Relaxed surfaces of BaC9Zr12O6 (C2/m)

Miller indices refer to the conventional cell with roughly a = 5.7 Å, b = 9.9 Å, c = 14.6 Å, beta = 97.5°. A slab's termination, or an adsorbate's site, needn't be the most stable one. Unless it was free, the lattice is the bulk crystal's, which may come from another functional.

A (001) slab (2 Ba, 18 C, 12 O and 24 Zr atoms), relaxed in r2SCAN:
56
Lattice="5.711 0 0 0.0042 9.8893 0 0 0 30.3157" pbc="T T F"
Ba 4.777 1.652 8.223
O 3.856 0.097 9.919
O 0.869 1.649 9.919
O 3.857 3.201 9.92
O 0.956 4.921 10.045
O 3.815 6.592 10.035
O 0.958 8.264 10.044
Zr 2.85 4.962 11.031
Zr 0.006 6.592 11.004
Zr 2.851 8.222 11.027
Zr 0.014 3.33 11.149
Zr 0.017 9.856 11.145
Zr 2.833 1.649 11.157
C 1.909 0.001 12.387
C 4.745 1.649 12.415
C 1.912 3.297 12.391
C 4.76 4.945 12.381
C 1.925 6.593 12.358
C 4.761 8.242 12.377
Zr 0.941 1.651 13.835
Zr 3.803 3.303 13.819
Zr 0.958 4.953 13.812
Zr 3.815 6.59 13.789
Zr 0.963 8.229 13.805
Zr 3.81 9.885 13.815
C 5.711 6.591 15.143
C 2.856 8.24 15.144
C 0 0 15.158
C 2.859 1.65 15.172
C 0.004 3.298 15.172
C 2.858 4.945 15.158
Zr 1.906 0.004 16.501
Zr 4.752 1.66 16.511
Zr 1.9 3.299 16.527
Zr 4.758 4.936 16.504
Zr 1.912 6.587 16.497
Zr 4.775 8.239 16.48
C 0.954 1.648 17.939
C 0.955 4.945 17.935
C 3.804 6.593 17.925
C 0.97 8.24 17.9
C 3.806 9.888 17.929
C 3.791 3.296 17.958
Zr 5.698 0.033 19.17
Zr 5.701 6.56 19.167
Zr 2.882 8.24 19.159
Zr 2.864 1.667 19.288
Zr 5.709 3.297 19.312
Zr 2.866 4.927 19.285
O 4.757 1.625 20.272
O 1.9 3.297 20.28
O 4.759 4.968 20.271
O 1.858 6.688 20.396
O 4.846 8.24 20.397
O 1.859 9.792 20.397
Ba 0.938 8.238 22.093

A (001) slab with Ba beyond the crystal's formula (2 Ba, 9 C, 6 O and 12 Zr atoms), relaxed in r2SCAN:
29
Lattice="5.711 0 0 -2.8576 4.9447 0 0 0 30.3157" pbc="T T F"
Ba 1.902 3.296 8.124
O 0.997 1.727 9.918
O 3.715 3.297 9.918
O 0.996 4.866 9.918
Zr 0.008 0.013 11.128
Zr 2.863 1.636 11.129
Zr -0.016 3.297 11.129
C 1.904 0 12.37
C -0.952 1.648 12.37
C 1.902 3.296 12.383
Zr 0.954 1.653 13.822
Zr 3.801 3.297 13.825
Zr 0.953 4.94 13.825
C 0 0 15.158
C 2.855 1.648 15.158
C -0.002 3.297 15.158
Zr 1.901 0.005 16.49
Zr -0.947 1.648 16.49
Zr 1.899 3.291 16.493
C 3.807 0 17.945
C 0.951 1.648 17.933
C -1.905 3.296 17.945
Zr 2.87 1.648 19.187
Zr -0.009 3.309 19.187
Zr 2.846 4.931 19.187
O 1.858 0.079 20.398
O -0.861 1.648 20.398
O 1.857 3.218 20.398
Ba 0.951 1.648 22.192
